Relaxed surfaces of BiAl2Se4 (P4/nnc)

Miller indices refer to the conventional cell with roughly a = 7.9 Å, c = 12.5 Å. A slab's termination, or an adsorbate's site, needn't be the most stable one. Unless it was free, the lattice is the bulk crystal's, which may come from another functional.

A (100) slab (16 Al, 8 Bi and 32 Se atoms), relaxed in r2SCAN+rVV10:
56
Lattice="7.7928 0 0 0 12.4449 0 0 0 28.8214" pbc="T T F"
Se 4.581 7.702 7.19
Se 7.108 10.965 7.19
Se 4.507 1.638 7.373
Se 7.182 4.584 7.373
Al 5.845 9.334 8.342
Al 5.822 6.266 8.529
Al 5.868 12.402 8.529
Al 5.845 3.111 8.71
Bi 1.969 1.542 8.829
Bi 1.928 4.681 8.829
Se 7.2 7.83 9.768
Se 4.489 10.837 9.768
Se 7.031 1.503 10.02
Se 4.658 4.72 10.02
Se 3.183 7.785 11.107
Se 0.713 10.882 11.107
Se 3.263 1.545 11.238
Se 0.634 4.677 11.238
Bi 5.87 7.766 12.297
Bi 5.82 10.901 12.297
Al 2.014 6.255 12.523
Al 1.948 9.334 12.465
Al 1.883 12.412 12.523
Al 1.948 3.111 12.56
Se 0.607 1.562 13.755
Se 3.289 4.661 13.755
Se 0.68 7.787 13.791
Se 3.217 10.88 13.791
Se 4.576 1.565 15.03
Se 7.113 4.658 15.03
Se 4.504 7.784 15.066
Se 7.185 10.883 15.066
Al 5.91 0.032 16.298
Al 5.779 6.19 16.298
Al 5.845 9.334 16.262
Al 5.845 3.111 16.356
Bi 1.973 1.544 16.525
Bi 1.923 4.678 16.525
Se 7.159 7.768 17.583
Se 4.53 10.9 17.583
Se 7.08 1.563 17.714
Se 4.61 4.66 17.714
Se 3.135 7.725 18.801
Se 0.762 10.942 18.801
Se 3.304 1.608 19.053
Se 0.592 4.615 19.053
Bi 5.865 7.764 19.992
Bi 5.824 10.903 19.992
Al 1.948 9.334 20.112
Al 1.925 0.043 20.292
Al 1.971 6.179 20.292
Al 1.948 3.111 20.479
Se 0.611 7.861 21.449
Se 3.286 10.807 21.449
Se 0.685 1.48 21.631
Se 3.211 4.743 21.631

A (110) slab (16 Al, 8 Bi and 32 Se atoms), relaxed in r2SCAN+rVV10:
56
Lattice="11.0206 0 0 0 12.4449 0 0 0 25.4806" pbc="T T F"
Bi 10.98 1.55 7.786
Bi 0.041 4.673 7.786
Se 2.654 7.655 8.091
Se 8.367 11.012 8.091
Se 2.628 1.618 8.216
Se 8.393 4.605 8.216
Se 6.425 7.777 9.749
Se 4.596 10.89 9.749
Al 2.84 9.308 9.79
Al 8.181 9.359 9.79
Se 10.086 7.8 9.874
Se 0.934 10.867 9.874
Se 6.453 1.586 9.978
Se 4.567 4.636 9.978
Al 2.835 6.31 9.968
Al 8.186 12.358 9.968
Al 8.198 6.331 10.058
Al 2.822 12.336 10.058
Al 2.78 3.102 10.151
Al 8.241 3.121 10.151
Se 10.09 1.529 10.323
Se 0.93 4.694 10.323
Se 2.856 7.868 11.789
Se 8.165 10.8 11.789
Se 2.714 1.487 11.862
Se 8.306 4.736 11.862
Bi 0.055 7.769 12.599
Bi 10.965 10.898 12.599
Bi 5.566 1.547 12.881
Bi 5.455 4.676 12.881
Se 8.225 7.709 13.618
Se 2.796 10.958 13.618
Se 8.366 1.645 13.691
Se 2.655 4.577 13.691
Se 4.58 7.751 15.158
Se 6.441 10.916 15.158
Al 2.73 9.343 15.329
Al 8.29 9.324 15.329
Al 2.688 0.109 15.423
Al 8.333 6.114 15.423
Al 8.345 0.087 15.512
Al 2.676 6.135 15.512
Se 0.943 7.809 15.502
Se 10.078 10.858 15.502
Se 4.576 1.578 15.607
Se 6.445 4.645 15.607
Se 0.915 1.555 15.732
Al 2.67 3.137 15.69
Al 8.35 3.086 15.69
Se 10.106 4.667 15.732
Se 8.138 7.84 17.265
Se 2.883 10.827 17.265
Se 8.164 1.433 17.389
Se 2.857 4.789 17.389
Bi 5.47 7.772 17.694
Bi 5.551 10.895 17.694

A (210) slab (24 Al, 12 Bi and 48 Se atoms), relaxed in r2SCAN+rVV10 with the first 32 atoms held:
84
Lattice="12.4449 0 0 0 17.4252 0 0 0 26.6827" pbc="T T F"
Se 1.56 2.626 11.25
Se 7.782 2.589 11.363
Se 4.663 4.381 11.835
Se 10.885 4.344 11.948
Se 4.663 0.236 12.445
Se 10.885 0.349 12.483
Al 0 6.099 12.47
Al 3.111 6.099 12.47
Al 6.222 6.099 12.47
Al 9.334 6.099 12.47
Se 10.885 11.849 12.458
Se 4.663 11.961 12.495
Bi 7.76 14.811 12.47
Bi 10.907 14.811 12.47
Se 10.885 7.854 12.992
Se 4.663 7.816 13.105
Se 7.782 9.609 13.577
Se 1.56 9.571 13.69
Bi 1.537 2.614 14.213
Bi 4.685 2.614 14.213
Se 7.782 5.464 14.188
Se 1.56 5.576 14.225
Al 0 11.326 14.213
Al 3.111 11.326 14.213
Al 6.222 11.326 14.213
Al 9.334 11.326 14.213
Se 1.56 17.076 14.2
Se 7.782 17.189 14.238
Se 1.56 13.081 14.735
Se 7.782 13.044 14.848
Se 4.663 14.836 15.32
Se 10.885 14.799 15.433
Se 7.702 13.595 7.199
Se 1.58 13.772 7.356
Bi 1.523 16.447 7.745
Bi 4.653 16.39 7.708
Se 10.932 11.319 8.298
Se 4.576 11.362 8.418
Al 9.32 12.987 8.84
Se 10.938 1.391 8.926
Al 6.306 13.002 8.945
Se 4.651 1.345 8.983
Al 12.315 12.998 9.075
Al 3.092 13.058 9.134
Se 10.831 14.804 9.522
Se 4.709 14.739 9.831
Se 7.802 16.572 10.093
Se 1.533 16.488 10.422
Al 9.36 0.964 10.662
Al 12.341 0.959 10.71
Se 1.576 6.735 10.726
Se 7.814 12.402 10.695
Al 3.103 0.894 10.822
Al 6.335 0.876 10.837
Se 7.761 6.772 10.844
Se 1.505 12.626 10.825
Bi 4.713 9.706 10.937
Bi 1.562 9.637 10.958
Bi 7.731 7.719 15.746
Bi 10.883 7.789 15.724
Se 4.684 10.653 15.839
Al 6.11 16.55 15.846
Se 10.939 4.799 15.858
Al 9.342 16.531 15.861
Se 4.63 5.023 15.988
Se 10.869 10.69 15.957
Al 0.103 16.466 15.972
Al 3.085 16.461 16.021
Se 10.912 0.937 16.261
Se 4.643 0.853 16.59
Se 7.735 2.686 16.852
Se 1.614 2.621 17.161
Al 9.353 4.368 17.549
Al 0.13 4.427 17.608
Al 6.138 4.423 17.738
Se 7.793 16.08 17.7
Al 3.124 4.438 17.842
Se 1.507 16.034 17.757
Se 7.869 6.063 18.265
Se 1.512 6.106 18.384
Bi 10.922 0.978 18.937
Bi 7.791 1.035 18.975
Se 10.865 3.653 19.327
Se 4.743 3.83 19.483

A (211) slab (32 Al, 16 Bi and 64 Se atoms), relaxed in r2SCAN+rVV10:
112
Lattice="14.6834 0 0 -6.4118 15.3368 0 0 0 28.7446" pbc="T T F"
Se 7.299 11.67 7.418
Bi 8.506 14.076 7.76
Se 3.286 10.74 7.86
Se 12.975 2.309 7.978
Se 8.909 2.111 8.417
Al 5.158 11.924 8.647
Se 4.351 14.169 8.63
Bi -3.538 12.589 8.672
Al 2.424 12.7 8.818
Se 0.409 13.801 8.776
Se -2.287 8.929 8.899
Se 8.41 8.377 9.143
Al 11.068 2.995 9.196
Se 10.408 5.258 9.446
Al 8.389 4.149 9.558
Se 6.241 4.979 9.609
Al 7.811 10.602 9.577
Se -2.912 14.974 9.822
Al 13.582 1.634 10.109
Al 10.473 9.072 10.182
Se 7.741 14.515 10.296
Bi 7.596 0.571 10.422
Se 3.004 6.022 10.559
Se -0.939 5.487 10.735
Se 9.782 11.456 10.698
Bi 4.381 8.516 10.794
Se 5.894 11.179 10.805
Al -1.618 7.738 10.854
Se 0.956 2.432 11.06
Al 1.527 0.155 11.18
Se 11.615 2.057 11.426
Bi 7.017 6.922 11.388
Se 2.416 12.151 11.448
Bi 3.965 14.829 11.432
Se -1.553 11.724 11.672
Al 0.934 6.363 11.786
Se 0.363 8.708 11.94
Al -2.191 14.007 12.001
Se 8.278 3.155 12.217
Se 11.064 8.028 12.257
Se 4.242 2.67 12.428
Al 3.651 4.994 12.623
Al 0.409 12.618 12.706
Se -0.214 14.903 12.949
Se -4.219 14.442 13.184
Se 7.833 9.414 13.252
Al 6.254 3.518 13.442
Se 3.774 8.823 13.465
Al 3.13 11.165 13.542
Se 5.625 5.817 13.711
Se 1.692 5.483 13.927
Bi -2.974 10.306 13.898
Se 13.552 0.263 13.986
Bi 0.287 2.967 14.014
Al 8.856 2.107 14.307
Se 3.137 15.15 14.28
Al 5.828 9.772 14.438
Se 5.134 12.066 14.464
Bi -0.287 8.912 14.73
Bi 2.974 1.573 14.847
Se -1.692 6.396 14.818
Se 1.131 11.616 14.759
Se 9.058 6.062 15.034
Al 11.554 0.714 15.203
Se 10.909 3.055 15.28
Al 8.43 8.361 15.302
Se 6.85 2.465 15.492
Se -2.193 12.774 15.561
Se 8.486 12.312 15.795
Al 7.862 14.598 16.038
Al 11.033 6.885 16.122
Se 10.442 9.209 16.316
Se 3.62 3.851 16.487
Se 6.405 8.723 16.528
Al -4.221 13.208 16.743
Se -0.363 3.171 16.805
Al -0.934 5.516 16.959
Se 1.553 0.155 17.072
Se 3.068 9.822 17.319
Bi 4.306 12.386 17.312
Se 5.856 15.065 17.297
Bi 7.667 4.957 17.357
Al -1.527 11.724 17.564
Se -0.956 9.446 17.685
Se 8.789 0.7 17.939
Al 1.618 4.141 17.89
Se 4.901 0.423 18.047
Bi 10.302 3.363 17.95
Se 0.939 6.391 18.009
Se 11.679 5.857 18.185
Bi 7.087 11.308 18.323
Se 0.531 12.7 18.449
Al 4.21 2.807 18.563
Al 1.101 10.245 18.635
Se -3.5 12.241 18.923
Se 8.442 6.9 19.136
Al 6.873 1.277 19.168
Al 6.294 7.73 19.187
Se 4.276 6.621 19.298
Al 3.615 8.884 19.548
Se 6.274 3.502 19.602
Se 2.287 2.949 19.846
Al 5.848 14.516 19.926
Se 7.862 13.414 19.969
Se 3.921 13.047 20.114
Bi -2.874 14.627 20.073
Al 3.113 15.292 20.098
Se 5.774 9.767 20.328
Se 1.709 9.57 20.767
Se 11.397 1.139 20.885
Bi -0.235 13.139 20.985
Se 7.384 0.209 21.326
